Relaxed structures: amorphous Ge15S85

A learned potential made each cell by melting and quenching, and DFT then relaxed it at 0 K.

A cell of the glass, with its volume free (Ge15S85), relaxed in r2SCAN+rVV10:
100
Lattice="13.8884 0 0 0 13.8884 0 0 0 13.8884" pbc="T T T"
S 6.485 5.574 0.171
S 4.616 6.452 0.408
Ge 8.249 12.116 0.433
S 0.024 13.768 0.581
S 0.103 11.704 0.686
S 10.389 12.785 0.674
S 12.365 3.08 0.877
S 1.862 0.364 1.315
S 10.244 6.796 1.657
Ge 11.985 8.239 1.664
S 5.146 3.178 1.752
S 1.743 4.983 1.95
S 4.486 10.775 2.005
Ge 3.985 5.105 2.101
S 6.491 8.247 2.347
S 7.534 11.898 2.558
S 5.578 12.433 2.58
S 8.373 3.368 2.727
S 11.282 10.101 2.696
S 11.724 3.396 2.801
S 10.047 2.23 3.041
S 13.72 7.771 3.02
S 1.494 3.472 3.32
S 8.276 8.918 3.25
S 4.964 9.236 3.27
S 9.345 7.205 3.469
S 4.497 5.955 4.114
Ge 12.833 9.467 4.176
S 0.077 0.659 4.294
S 3.161 13.212 4.343
S 7.842 4.23 4.515
S 0.39 11.092 4.573
S 7.462 0.541 4.745
S 10.765 12.662 4.683
S 4.529 2.359 4.77
S 1.476 4.243 5.227
S 1.866 0.588 5.315
Ge 12.962 12.785 5.253
Ge 6.673 2.527 5.406
Ge 3.723 4.327 5.433
S 3.593 11.621 5.643
S 11.243 5.128 5.827
S 5.589 11.514 5.958
S 12.088 8.605 6.141
S 10.638 3.344 6.436
S 9.902 11.982 6.421
S 13.762 7.538 6.624
Ge 7.531 0.233 6.955
S 3.245 8.066 6.985
S 10.124 6.504 7.199
S 4.525 4.781 7.457
S 13.07 13.182 7.469
S 6.988 2.302 7.613
S 9.616 13.602 7.643
S 6.157 12.482 7.685
Ge 1.328 8.724 7.899
S 6.717 8.323 7.96
S 1.276 10.951 7.951
S 11.727 2.82 8.147
S 13.109 11.276 8.124
S 3.327 1.345 8.255
S 9.086 5.254 8.363
S 1.288 4.597 8.639
Ge 4.597 8.4 8.752
Ge 3.254 3.537 8.862
S 7.682 9.103 9.535
Ge 10.744 4.291 9.563
S 4.2 10.431 9.585
S 3.963 0.535 10.057
S 1.275 8.166 10.092
S 12.251 5.813 10.228
S 6.396 6.18 10.286
Ge 0.062 4.384 10.508
S 4.465 6.948 10.492
S 5.401 1.849 10.609
Ge 2.396 9.965 10.821
S 4.277 3.563 10.878
S 13.276 2.291 11.005
S 7.685 7.475 11.043
S 11.51 10.313 10.99
S 1.377 11.926 11.029
S 9.874 3.175 11.334
S 11.989 12.309 11.26
S 10.237 13.383 11.38
S 1.329 1.801 11.552
S 6.187 12.265 11.766
S 1.502 4.928 12.173
S 11.008 9.238 12.63
S 6.094 10.49 12.753
S 9.958 4.543 12.866
S 2.798 9.614 13.006
S 1.566 3.071 13.126
S 8.095 10.195 13.141
S 10.444 0.421 13.195
Ge 1.862 11.641 13.194
S 6.875 13.554 13.257
S 12.776 8.449 13.469
S 11.895 4.667 13.55
S 5.916 3.651 13.767
S 3.129 13.442 13.765

A cell of the glass, with its volume free (Ge15S85), relaxed in r2SCAN+rVV10:
100
Lattice="14.0611 0 0 0 14.0611 0 0 0 14.0611" pbc="T T T"
S 0.22 2.277 0.268
S 2.887 5.539 0.413
S 8.499 12.453 0.536
Ge 4.932 13.619 0.678
S 3.16 0.933 0.783
S 10.633 7.637 0.824
S 12.544 6.931 1.038
S 4.556 11.471 1.163
S 7.787 9.11 1.337
S 11.393 1.916 1.458
S 5.426 3.965 1.476
S 9.403 1.49 1.558
S 0.287 13.112 1.7
Ge 4.489 2.052 2.182
S 6.127 0.513 2.296
S 12.412 5.305 2.31
S 12.553 12.325 2.296
S 2.343 5.549 2.405
S 12.874 10.284 2.404
S 8.123 12.006 2.516
S 8.693 3.158 2.555
S 8.987 10.164 2.639
S 1.809 3.655 2.978
S 12.005 2.126 3.454
S 7.515 5.789 3.724
S 3.388 2.796 3.997
S 6.182 7.252 4.051
S 12.209 6.108 4.173
Ge 9.964 2.629 4.319
S 13.086 9.686 4.343
S 9.268 0.542 4.822
S 3.364 13.193 4.753
S 1.006 9.808 4.925
S 0.018 6.241 5.028
S 4.552 6.34 5.18
S 1.382 13.079 5.27
S 6.442 10.264 5.643
S 7.788 11.766 5.607
S 6.138 1.108 5.787
Ge 8.5 5.737 5.775
S 0.34 4.436 5.907
S 9.974 4.052 6.038
S 5.444 4.758 5.992
S 9.673 7.644 6.078
S 1.121 11.32 6.293
S 11.511 12.285 6.255
Ge 4.264 0.155 6.544
Ge 10.357 0.084 6.704
Ge 7.069 13.479 6.942
S 11.793 1.798 7.003
S 6.877 5.454 7.328
S 6.435 9.14 7.379
S 2.844 1.623 7.506
S 13.539 0.979 7.662
S 13.591 4.776 7.819
Ge 8.583 8.566 7.788
Ge 11.241 11.104 8.133
S 5.245 12.881 8.081
S 8.77 0.017 8.294
S 12.64 9.373 8.29
S 1.885 7.411 8.419
S 9.094 10.632 8.44
S 4.34 2.636 8.495
S 3.826 7.397 8.977
S 0.957 4.07 9.091
S 9.716 5.633 9.263
S 4.053 9.384 9.527
Ge 13.832 2.194 9.556
S 9.101 7.537 9.735
S 11.885 12.233 9.948
S 8.452 4.335 10.236
Ge 13.167 10.434 10.224
S 4.599 1.722 10.307
S 11.906 3.049 10.288
S 1.013 7.625 10.306
S 1.162 11.308 10.333
S 11.06 1.235 10.695
Ge 2.25 9.44 10.878
S 0.846 0.831 10.967
S 3.704 2.951 11.695
S 3.985 12.689 11.916
S 9.532 10.6 11.976
S 9.274 4.037 12.106
S 12.519 9.347 12.128
S 5.215 4.233 12.253
S 6.285 9.9 12.281
S 0.374 4.878 12.375
S 5.689 13.615 12.612
S 11.463 0.756 12.653
Ge 13.721 0.649 12.857
S 11.355 10.806 12.943
S 9.89 7.129 13.053
S 2.719 9.353 13.062
Ge 4.407 10.811 13.1
S 8.572 5.541 13.306
S 1.271 6.338 13.506
S 13.163 3.823 13.582
Ge 7.986 10.479 13.615
S 0.448 12.778 13.731
S 6.258 3.334 13.768

A cell of the glass, with its volume free (Ge15S85), relaxed in r2SCAN+rVV10:
100
Lattice="13.9842 0 0 0 13.9842 0 0 0 13.9842" pbc="T T T"
S 11.304 5.237 0.122
S 4.144 3.863 0.401
S 2.683 8.033 0.482
S 13.902 3.295 0.724
Ge 4.877 7.792 0.693
S 13.582 9.292 0.716
S 11.102 0.743 0.817
S 8.106 2.695 0.77
S 6.059 9.72 0.781
S 7.805 4.713 0.927
S 5.857 0.071 1.095
S 9.824 8.833 1.331
S 4.451 12.604 1.391
S 12.898 11.014 1.6
Ge 5.723 4.663 1.759
S 9.268 10.542 2.308
S 11.234 7.856 2.44
S 0.523 12.004 2.404
S 11.079 13.645 2.484
S 5.324 6.698 2.599
S 7.302 13.879 2.621
Ge 7.588 2.119 2.87
S 5.691 3.178 3.423
S 10.211 6.448 3.556
S 1.378 8.908 3.634
S 7.899 9.912 3.718
S 13.212 5.64 3.84
S 2.503 0.448 3.878
S 12.253 0.625 4.001
S 9.378 2.77 4.07
S 1.4 2.109 4.229
S 1.211 5.454 4.383
Ge 0.55 10.854 4.367
S 4.987 11.373 4.943
S 12.398 10.664 5.107
S 3.982 0.6 5.338
Ge 1.488 7.466 5.338
S 10.361 7.039 5.52
S 8.71 10.295 5.56
S 11.252 13.802 5.559
Ge 12.443 6.258 5.863
S 3.456 10.538 5.931
S 8.02 12.226 5.89
Ge 8.391 3.262 6.014
S 7.141 5.129 6.043
S 1.774 11.75 6.048
S 7.157 1.394 6.145
S 0.682 1.699 6.132
S 3.525 7.334 6.311
S 12.415 12.281 6.367
S 3.674 3.728 6.607
S 6.143 12.082 6.607
S 13.835 7.755 6.807
Ge 2.797 1.703 6.909
S 11.638 3.07 6.92
S 12.65 4.742 7.487
S 9.775 3.182 7.793
S 2.253 4.736 7.768
S 6.055 1.54 7.86
S 6.74 4.948 8.05
S 3.166 6.488 8.165
S 6.926 9.357 8.537
S 3.164 1.056 9.027
S 10.643 8.571 8.953
S 13.701 10.347 8.967
S 7.941 6.237 9.132
S 10.341 12.156 9.095
S 7.086 0.507 9.305
S 3.141 9.684 9.419
S 2.976 11.728 9.391
S 13.746 13.782 9.475
S 6.649 7.648 9.769
Ge 11.638 10.443 9.802
S 6.522 10.81 9.897
S 0.184 3.301 10.024
Ge 1.245 1.336 10.114
S 11.446 7.147 10.134
Ge 0.831 11.922 10.073
S 7.777 1.965 10.606
S 9.27 12.508 10.811
S 5.055 3.707 10.875
S 12.641 2.642 11.229
S 3.957 9.1 11.204
S 8.097 10.89 11.233
S 2.547 5.66 11.625
S 0.313 7.978 11.581
S 10.03 7.019 11.728
S 6.216 2.283 11.856
S 11.533 10.348 12.02
Ge 2.421 7.804 12.245
S 1.804 1.162 12.277
S 10.264 5.109 12.317
S 1.004 11.602 12.295
Ge 4.472 5.066 12.544
Ge 13.637 9.867 12.55
S 5.834 6.803 12.909
Ge 13.77 1.816 13.011
S 12.645 13.955 13.608
S 13.337 5.063 13.84
S 4.841 11.173 13.953

A cell of the glass, with its volume free (Ge15S85), relaxed in r2SCAN+rVV10:
100
Lattice="14.0458 0 0 0 14.0458 0 0 0 14.0458" pbc="T T T"
S 5.452 5.388 0.011
S 2.51 9.656 0.207
S 2.825 7.638 0.448
S 6.086 9.191 0.543
Ge 12.342 12.742 0.528
Ge 2.653 1.105 0.635
S 9.648 10.633 0.568
S 10.767 7.619 0.706
S 8.226 12.115 0.718
S 0.501 12.368 0.807
Ge 4.389 10.562 1.068
S 11.758 0.779 1.15
S 4.47 13.997 1.378
S 11.652 4.288 1.639
S 11.277 11.115 1.688
S 2.167 2.756 2.084
S 0.483 6.512 2.455
S 7.449 12.063 2.597
S 8.008 4.991 2.703
S 11.182 7.793 2.708
Ge 12.401 5.915 2.96
S 7.865 0.037 3.204
S 4.666 4.949 3.154
S 4.327 10.856 3.308
S 5.303 6.8 3.548
S 7.544 6.64 3.593
S 1.057 10.245 3.612
S 2.016 13.504 3.671
S 2.936 9.431 3.753
S 12.184 13.278 3.825
Ge 2.174 1.659 4.021
S 1.406 5.738 4.146
S 8.015 3.362 4.222
S 11.091 0.8 4.682
Ge 0.112 13.752 4.814
S 0.178 1.919 5.045
S 12.47 5.296 5.113
S 7.84 0.115 5.154
Ge 4.796 4.043 5.217
S 4.032 1.931 5.264
S 12.411 9.666 5.269
S 0.127 6.395 5.572
S 7.011 4.081 5.783
Ge 0.396 10.528 5.762
S 9.861 14.026 6.021
S 10.995 10.612 6.407
S 4.256 12.067 6.649
S 0.273 12.556 6.705
S 3.938 5.47 6.768
S 8.904 7.634 6.77
S 1.67 9.176 7.002
S 1.662 3.267 7.31
S 7.914 11.722 7.588
Ge 10.468 8.898 7.772
Ge 3.106 10.597 7.927
S 12.359 7.696 7.993
S 14.018 4.234 8.103
S 3.319 4.087 8.162
Ge 5.792 11.535 8.22
S 10.289 5.164 8.424
S 8.61 6.333 8.356
S 12.78 2.711 8.651
S 4.944 9.515 8.654
S 6.115 0.56 9.232
S 10.975 12.898 9.163
S 10.017 0.642 9.438
S 11.677 6.334 9.4
Ge 9.187 11.557 9.462
S 2.025 11.788 9.546
S 0.219 10.859 9.684
S 9.774 9.451 9.832
S 2.335 7.184 9.905
S 5.23 12.861 9.945
S 2.414 1.453 9.958
S 0.575 0.489 10.098
S 13.282 1.975 10.511
S 4.147 6.514 10.593
S 6.874 1.482 10.876
Ge 8.773 0.335 11.283
S 0.446 4.843 11.271
S 0.824 6.905 11.253
S 8.321 12.185 11.405
S 3.592 1.025 11.539
S 5.119 8.072 11.515
S 0.175 10.318 11.727
S 9.722 6.192 11.952
S 10.956 4.532 12.094
S 12.289 10.623 12.167
S 11.941 12.67 12.381
S 6.725 4.978 12.549
S 3.327 2.453 13.008
S 9.227 1.461 13.197
S 0.427 4.318 13.248
S 11.274 1.588 13.387
S 8.346 6.059 13.403
S 1.126 13.879 13.608
Ge 12.416 5.102 13.732
Ge 4.879 7.543 13.654
S 12.582 7.353 13.817
S 4.688 12.532 14.011

A cell of the glass, with its volume free (Ge15S85), relaxed in r2SCAN+rVV10:
100
Lattice="14.0486 0 0 0 14.0486 0 0 0 14.0486" pbc="T T T"
S 11.783 5.649 0.101
S 0.377 11.509 0.233
S 12.922 12.929 0.338
S 6.529 13.853 0.346
Ge 9.575 5.731 0.407
S 7.494 11.949 0.602
S 13.116 2.225 0.714
S 0.054 3.893 1.447
S 2.183 7.614 1.538
S 9.828 2.178 1.679
S 6.888 5.182 1.751
S 4.953 10.143 1.854
S 11.822 1.434 2.038
S 3.698 2.859 2.029
S 11.831 8.69 2.014
S 5.871 6.923 2.128
S 0.729 11.091 2.199
S 6.761 11.17 2.27
S 9.972 9.508 2.435
S 8.783 5.54 2.498
S 2.397 12.218 2.702
Ge 1.572 2.953 2.837
S 0.962 6.784 2.952
S 3.718 10.807 3.34
S 0.766 0.982 3.495
S 9.027 2.157 3.505
S 4.518 6.321 3.575
S 4.72 2.522 3.737
S 8.354 0.138 3.751
S 4.958 0.413 3.88
Ge 12.257 7.96 4.106
S 10.452 10.632 4.064
S 11.809 5.753 4.419
S 0.436 8.173 4.41
S 1.478 4.015 4.842
S 6.701 0.292 4.93
S 5.564 5.562 5.155
Ge 0.296 2.202 5.317
S 11.827 0.36 5.447
S 5.38 9.041 5.382
S 10.865 9.139 5.443
S 0.15 11.843 5.596
S 12.125 2.384 5.652
S 11.027 5.767 6.329
S 6.351 10.474 6.466
Ge 5.511 7.219 6.705
Ge 13.434 13.589 6.807
S 8.027 3.524 6.935
S 1.342 10.958 6.974
S 0.987 1.062 7.104
S 2.193 6.782 7.177
S 4.86 11.492 7.443
S 6.049 3.206 7.491
S 8.894 1.808 7.578
S 0.063 9.344 7.568
S 12.497 6.219 7.678
S 7.444 7.285 7.838
S 13.684 4.587 8.119
S 3.93 6.469 8.187
S 1.235 8.104 8.562
S 12.52 12.937 8.717
S 4.173 10.123 8.79
S 11.187 9.545 9.298
S 5.332 0.422 9.408
S 12.818 3.348 9.5
S 6.774 6.204 9.471
S 2.273 13.305 9.465
S 8.694 2.076 9.627
Ge 6.453 2.331 9.552
S 2.448 2.993 10.008
Ge 0.2 12.84 10.132
S 7.306 11.54 10.221
S 9.414 9.095 10.251
S 10.497 5.912 10.721
Ge 5.417 10.458 10.654
Ge 2.049 0.962 10.896
S 0.298 10.775 10.954
S 6.941 7.348 11.144
Ge 12.163 10.371 11.135
Ge 6.118 13.236 11.122
S 5.922 3.633 11.283
S 13.52 3.948 11.355
S 14.036 0.487 11.58
S 5.284 8.447 11.68
Ge 3.808 3.147 11.771
S 10.99 12.181 11.827
S 2.649 6.235 11.91
Ge 10.228 7.789 11.888
S 4.516 11.987 12.044
Ge 11.556 4.614 12.171
S 7.357 0.344 12.645
S 12.103 8.736 12.632
S 3.44 1.121 12.651
S 10.196 2.904 12.66
S 0.833 6.719 12.659
S 8.612 4.108 13.173
S 3.42 4.823 13.223
S 8.876 7.72 13.688
S 1.18 8.317 13.947
S 11.19 12.007 13.872

A cell of the glass, with its volume free (Ge15S85), relaxed in r2SCAN+rVV10:
100
Lattice="13.8498 0 0 0 13.8498 0 0 0 13.8498" pbc="T T T"
S 3.812 2.933 0.257
S 8.212 12.722 0.336
S 12.277 9.517 0.436
S 7.685 10.768 0.532
S 0.314 1.095 0.707
S 10.674 2.02 0.697
S 5.721 3.325 0.811
S 1.327 5.171 0.831
S 9.41 5.225 0.771
S 4.455 10.139 0.92
S 8.896 7.174 1.004
Ge 12.772 2.851 1.1
S 5.174 13.576 1.083
S 12.399 11.415 1.253
S 7.09 13.8 1.711
S 1.633 1.122 2.241
S 10.796 11.639 2.505
S 9.848 2.266 2.586
Ge 4.458 11.945 2.685
S 5.727 7.699 2.763
S 5.949 3.294 2.889
S 2.33 11.171 3.155
S 12.711 3.41 3.267
S 7.301 4.819 3.266
S 1.276 6.714 3.628
S 0.508 0.063 3.687
S 11.456 1.841 3.751
S 3.092 5.804 3.851
S 5.936 10.787 4.012
S 4.352 0.036 4.108
S 4.894 9.031 4.051
S 10.999 10.324 4.063
S 6.532 6.385 4.255
S 2.811 3.868 4.579
S 11.141 6.909 4.983
S 10.238 5.123 5.154
S 2.311 11.15 5.195
S 0.886 7.854 5.305
S 12.473 10.979 5.321
S 1.088 0.782 5.475
S 8.281 2.12 5.469
S 8.602 12.62 5.593
Ge 2.937 13.278 5.645
S 7.472 0.359 6.147
S 11.802 12.781 6.082
Ge 13.034 6.727 6.244
S 13.621 4.582 6.309
S 2.965 3.974 6.574
S 9.272 5.126 7.042
S 10.065 12.353 7.053
S 4.98 3.493 7.153
Ge 9.373 2.901 7.293
S 4.748 10.496 7.32
S 8.035 9.014 7.489
S 11.4 1.997 7.555
S 3.486 13.758 7.782
S 4.839 7.062 8.021
Ge 12.835 3.581 8.133
S 12.623 7.864 8.1
Ge 5.98 8.963 8.361
S 0.753 2.342 8.713
Ge 4.756 12.197 8.725
S 0.558 12.085 8.78
S 4.551 2.67 8.942
S 1.825 9.241 8.94
S 8.193 2.102 9.03
S 1.756 5.672 9.106
S 6.872 12.841 9.167
Ge 3.099 7.449 9.348
Ge 13.612 6.541 9.613
S 12.744 12.967 9.573
Ge 8.613 9.228 9.656
S 12.202 4.818 9.868
S 7.441 5.347 10.221
S 9.943 7.521 10.174
Ge 13.714 1.019 10.257
S 4.437 4.153 10.409
S 6.54 9.207 10.515
S 9.636 11.091 10.496
S 9.305 2.648 10.636
S 3.969 11.657 10.731
Ge 1.827 12.212 10.658
Ge 1.468 8.969 11.148
S 10.424 0.968 11.235
S 11.371 10.387 11.238
S 6.968 13.163 11.245
S 1.719 0.46 11.37
S 6.215 4.129 11.372
S 3.406 7.878 11.541
S 13.577 7.608 11.564
S 12.204 1.817 11.744
Ge 8.714 6.454 11.687
S 5.973 0.847 11.85
S 1.002 10.846 12.235
S 10.322 5.304 12.763
S 10.734 9.406 13.008
S 7.496 7.397 13.336
S 5.81 10.695 13.435
S 2.889 4.705 13.463
S 13.409 4.661 13.743
